Relaxed structures: R-3 ZnSnF6(01-12) on P42/mnm MgF2(100)

3 cells of ZnSnF6(01-12) on 6 of MgF2(100), with [01-1-1] along [01-1]; the film is strained by +4.0% and −2.6% in the plane and +0.4% along its normal. The learned potential PET-MAD placed the film on the substrate, for up to three pairs of terminations. DFT then relaxed up to 6 Å on each side of the interface, with the rest of the substrate held and the rest of the film rigid, and the same atoms of each slab alone.

The interface (186 F, 48 Mg, 15 Sn and 15 Zn atoms), relaxed in r2SCAN+rVV10:
264
Lattice="3.0267 4.5863 0 -12.1067 9.1727 0 0 0 50.4" pbc="T T F"
F -0.001 1.638 6.764
F -6.054 6.224 6.764
F -3.028 6.224 6.764
F -0.001 6.224 6.764
F -9.081 10.811 6.764
F -6.054 10.811 6.764
Mg -1.514 2.237 7.746
Mg -7.567 6.823 7.746
Mg -4.541 6.823 7.746
Mg -1.514 6.823 7.746
Mg -10.594 11.409 7.746
Mg -7.567 11.409 7.746
F -3.027 3.308 8.593
F 0 3.308 8.593
F -9.08 7.894 8.593
F -6.054 7.894 8.593
F -3.027 7.894 8.593
F -9.08 12.48 8.593
F -4.541 5.539 9.206
F -1.514 5.539 9.206
F 1.513 5.539 9.206
F -10.594 10.126 9.206
F -7.567 10.126 9.206
F -4.541 10.126 9.206
Mg -0.001 0.003 10.084
Mg -6.054 4.589 10.084
Mg -3.027 4.589 10.084
Mg -0.001 4.589 10.084
Mg -9.081 9.176 10.084
Mg -6.054 9.176 10.084
F -4.54 3.659 10.973
F -1.514 3.66 10.973
F 1.513 3.66 10.973
F -10.594 8.246 10.973
F -7.567 8.246 10.973
F -4.54 8.246 10.973
F 0 1.375 11.493
F -6.053 5.961 11.493
F -3.027 5.961 11.493
F 0 5.961 11.493
F -9.08 10.547 11.493
F -6.053 10.547 11.493
Mg -1.513 2.293 12.394
Mg 1.513 2.293 12.394
Mg -7.567 6.879 12.394
Mg -4.54 6.88 12.394
Mg -1.513 6.88 12.394
Mg -7.567 11.466 12.394
F -3.027 3.198 13.299
F 0 3.198 13.299
F -9.08 7.784 13.299
F -6.053 7.784 13.299
F -3.027 7.784 13.299
F -9.08 12.371 13.299
F -4.54 5.491 13.782
F -1.513 5.491 13.782
F 1.513 5.491 13.782
F -10.593 10.078 13.782
F -7.567 10.078 13.782
F -4.54 10.078 13.782
Mg 0 0 14.687
Mg -6.053 4.586 14.687
Mg -3.027 4.586 14.687
Mg 0 4.586 14.687
Mg -9.08 9.173 14.687
Mg -6.053 9.173 14.687
F -4.54 3.682 15.592
F -1.513 3.682 15.592
F 1.513 3.682 15.592
F -10.593 8.268 15.592
F -7.567 8.268 15.592
F -4.54 8.268 15.592
F 0 1.388 16.076
F -6.053 5.975 16.076
F -3.027 5.975 16.076
F 0 5.975 16.076
F -9.08 10.561 16.076
F -6.053 10.561 16.076
Mg -1.513 2.293 16.98
Mg 1.513 2.293 16.98
Mg -7.567 6.879 16.98
Mg -4.54 6.88 16.98
Mg -1.513 6.88 16.98
Mg -7.567 11.466 16.98
F -3.027 3.198 17.885
F 0 3.198 17.885
F -9.08 7.784 17.885
F -6.053 7.784 17.885
F -3.027 7.784 17.885
F -9.08 12.371 17.885
F -4.54 5.491 18.369
F -1.513 5.491 18.369
F 1.513 5.491 18.369
F -10.593 10.078 18.369
F -7.567 10.078 18.369
F -4.54 10.078 18.369
Mg 0 0 19.273
Mg -6.053 4.586 19.273
Mg -3.027 4.586 19.273
Mg 0 4.586 19.273
Mg -9.08 9.173 19.273
Mg -6.053 9.173 19.273
F 1.491 3.645 20.149
F -4.547 3.661 20.156
F -1.504 3.67 20.203
F -10.592 8.261 20.178
F -7.563 8.256 20.158
F -4.53 8.28 20.209
F -6.014 5.995 20.655
F -3.044 5.954 20.714
F 0.03 5.963 20.702
F -9.101 10.541 20.679
F -6.049 10.548 20.676
F -0.044 1.332 20.763
Mg -7.525 6.873 21.546
Mg 1.478 2.29 21.569
Mg -4.557 6.911 21.638
Mg -1.497 6.89 21.556
Mg -7.574 11.464 21.574
Mg -1.541 2.312 21.678
F -9.016 7.77 22.437
F -9.144 12.443 22.358
F -3.063 3.302 22.456
F -2.99 7.747 22.518
F -6.087 7.872 22.501
F -0.003 3.205 22.556
F -4.655 5.486 23.029
F -1.44 5.57 22.993
F -7.601 10.097 22.961
F -4.42 10.129 22.974
F -10.534 10.182 23.084
F 1.454 5.492 23.183
Mg -3.025 4.775 23.839
Mg -9.054 13.71 23.783
Mg -9.086 9.053 23.872
Mg -5.987 9.333 23.893
Mg -0.118 4.563 24.047
Mg -2.99 9.035 23.978
F -7.606 12.632 24.422
F -4.571 8.308 24.682
F -1.73 3.722 24.752
F -4.308 3.694 24.998
F -3.164 6.186 25.13
F -7.538 8.992 25.118
F 1.088 3.557 25.188
F -5.45 10.72 25.342
F 0.072 0.739 25.529
F -0.38 5.769 25.765
F -5.845 5.719 26.058
F -9.626 8.948 26.477
F -8.688 11.585 26.594
Sn -3.37 2.895 26.737
F -1.431 2.503 26.802
Zn -3.954 6.647 26.796
Zn 0.329 3.264 26.992
Zn -7.885 9.662 27.026
Sn -7.564 5.823 27.078
F -4.841 8.469 27.069
Sn -11.477 8.889 27.134
F -3.138 4.74 27.314
F -2.233 7.551 27.31
F -7.312 7.726 27.463
F 1.782 4.384 27.717
F 0.973 1.559 27.795
F -6.372 10.6 27.791
F -0.132 6.774 28.606
F -0.505 3.707 28.84
F -6.824 5.411 28.85
F -4.493 6.615 28.769
F -8.667 9.775 28.865
F -7.89 12.791 28.882
F 1.82 2.963 30.125
F -2.22 6.014 30.115
F -6.256 9.093 30.083
F -0.307 1.196 30.221
F -4.327 4.241 30.209
F -8.351 7.313 30.218
Zn -0.557 6.931 30.595
Sn -0.064 3.115 30.666
Sn -4.099 6.158 30.656
Sn -8.135 9.226 30.677
Zn -4.603 9.981 30.684
Zn -8.648 13.05 30.701
F 0.148 5.021 31.145
F -3.887 8.079 31.145
F -7.923 11.136 31.145
F -1.942 3.233 31.241
F -5.978 6.29 31.241
F -10.013 9.348 31.241
F 0.406 2.526 32.496
F -3.63 5.583 32.496
F -1.292 7.117 32.519
F -7.666 8.641 32.496
F -5.328 10.174 32.519
F -9.363 13.232 32.519
F -1.971 1.823 33.774
F -6.007 4.881 33.774
F -10.042 7.938 33.774
F -1.037 4.626 33.868
F -5.072 7.684 33.868
F -9.108 10.742 33.868
Zn -0.32 2.72 34.355
Zn -4.355 5.778 34.355
Sn -0.823 6.541 34.356
Zn -8.391 8.835 34.355
Sn -4.858 9.598 34.356
Sn -8.894 12.656 34.356
F 0.397 0.812 34.84
F -3.639 3.869 34.84
F -7.674 6.927 34.84
F 1.334 3.61 34.937
F -2.702 6.667 34.937
F -6.738 9.725 34.937
F -1.043 2.907 36.214
F -5.079 5.965 36.214
F -0.355 5.96 36.191
F -9.114 9.023 36.214
F -4.39 9.018 36.191
F -8.426 12.075 36.191
F 1.304 2.2 37.47
F -2.731 5.258 37.47
F -6.767 8.315 37.47
F 2.239 5.003 37.563
F -1.797 8.061 37.563
F -5.833 11.118 37.563
Zn -1.08 6.155 38.05
Zn -5.115 9.213 38.05
Zn -9.151 12.27 38.05
Sn -0.574 2.331 38.051
Sn -4.609 5.389 38.051
Sn -8.645 8.447 38.051
F -0.36 4.241 38.532
F -4.395 7.299 38.532
F -8.431 10.356 38.532
F -2.45 2.445 38.641
F -6.486 5.503 38.641
F -10.521 8.56 38.641
F -0.01 1.74 39.844
F -4.046 4.797 39.844
F -8.081 7.855 39.844
F -1.752 6.261 39.988
F -5.787 9.318 39.988
F -9.823 12.376 39.988
F 0.617 5.788 41.156
F -3.419 8.846 41.156
F -7.454 11.903 41.156
F -1.437 3.84 41.397
F -5.473 6.898 41.397
F -9.508 9.955 41.397
Zn -0.721 1.968 41.673
Zn -4.757 5.026 41.673
Zn -8.792 8.083 41.673
Sn -1.253 5.794 41.862
Sn -5.289 8.852 41.862
Sn -9.324 11.909 41.862
F -0.158 0.121 42.228
F -4.193 3.179 42.228
F -8.229 6.236 42.228
F 0.869 2.756 42.424
F -3.167 5.814 42.424
F -7.203 8.871 42.424
F -0.595 5.37 43.595
F -4.63 8.427 43.595
F -8.666 11.485 43.595

The strained slab of R-3 ZnSnF6(01-12) alone (90 F, 15 Sn and 15 Zn atoms), relaxed in r2SCAN+rVV10:
120
Lattice="3.0267 4.5863 0 -12.1067 9.1727 0 0 0 32" pbc="T T F"
F -0.048 0.06 6.76
F -4.084 3.118 6.76
F -8.119 6.176 6.761
F -1.508 2.7 7.951
F -5.543 5.757 7.952
F -9.579 8.816 7.951
F -0.474 5.333 8.143
F -4.509 8.391 8.145
F -8.545 11.449 8.144
Sn -3.423 2.717 8.491
Sn -7.458 5.775 8.492
Sn -11.494 8.833 8.491
Zn 0.073 3.492 8.722
Zn -3.963 6.55 8.723
Zn -7.998 9.607 8.722
F 0.797 1.61 8.95
F -3.241 4.668 8.95
F -7.275 7.726 8.95
F 1.779 4.247 9.2
F -2.257 7.306 9.2
F -6.292 10.363 9.2
F -2.918 2.256 10.363
F -6.95 5.315 10.363
F -10.989 8.372 10.363
F -0.63 3.721 10.544
F -4.667 6.778 10.544
F -8.702 9.836 10.544
F 1.796 3.024 11.735
F -2.239 6.081 11.735
F -6.275 9.138 11.735
F -0.284 1.233 11.84
F -4.321 4.29 11.841
F -8.356 7.348 11.841
Sn -0.072 3.138 12.34
Sn -4.108 6.195 12.34
Zn -0.568 6.964 12.274
Sn -8.143 9.253 12.34
Zn -4.603 10.021 12.274
Zn -8.639 13.079 12.274
F 0.137 5.049 12.802
F -3.898 8.106 12.802
F -7.934 11.164 12.802
F -1.953 3.26 12.899
F -5.988 6.318 12.899
F -10.024 9.375 12.899
F 0.395 2.553 14.153
F -3.641 5.611 14.153
F -1.303 7.144 14.176
F -7.676 8.668 14.153
F -5.338 10.202 14.176
F -9.374 13.259 14.176
F -1.982 1.851 15.431
F -6.017 4.908 15.431
F -10.053 7.966 15.431
F -1.048 4.654 15.525
F -5.083 7.711 15.525
F -9.119 10.769 15.525
Zn -0.33 2.748 16.012
Zn -4.366 5.805 16.012
Sn -0.833 6.568 16.013
Zn -8.402 8.863 16.012
Sn -4.869 9.626 16.013
Sn -8.904 12.683 16.013
F 0.386 0.839 16.497
F -3.649 3.897 16.497
F -7.685 6.954 16.497
F 1.323 3.637 16.594
F -2.713 6.695 16.594
F -6.748 9.752 16.594
F -0.365 5.988 17.848
F -4.401 9.045 17.848
F -8.436 12.103 17.848
F -1.054 2.935 17.871
F -5.09 5.992 17.871
F -9.125 9.05 17.871
F 1.294 2.228 19.127
F -2.742 5.285 19.127
F -6.777 8.343 19.127
F 2.228 5.031 19.22
F -1.808 8.088 19.22
F -5.843 11.146 19.22
Sn -0.585 2.359 19.709
Sn -4.62 5.416 19.709
Zn -1.091 6.182 19.707
Sn -8.656 8.474 19.709
Zn -5.126 9.24 19.707
Zn -9.162 12.297 19.707
F -0.371 4.269 20.189
F -4.406 7.326 20.189
F -8.442 10.384 20.189
F -2.461 2.473 20.299
F -6.496 5.53 20.299
F -10.532 8.588 20.299
F -0.021 1.767 21.501
F -4.056 4.824 21.501
F -8.092 7.882 21.501
F -1.762 6.288 21.645
F -5.798 9.346 21.645
F -9.834 12.403 21.645
F 0.606 5.816 22.813
F -3.429 8.873 22.813
F -7.465 11.931 22.813
F -1.448 3.868 23.054
F -5.484 6.925 23.054
F -9.519 9.983 23.054
Zn -0.732 1.995 23.33
Zn -4.768 5.053 23.33
Zn -8.803 8.11 23.33
Sn -1.264 5.822 23.519
Sn -5.299 8.879 23.519
Sn -9.335 11.937 23.519
F -0.168 0.149 23.886
F -4.204 3.206 23.886
F -8.239 6.264 23.886
F 0.858 2.783 24.081
F -3.178 5.841 24.081
F -7.213 8.899 24.081
F -0.606 5.397 25.252
F -4.641 8.455 25.252
F -8.677 11.512 25.252
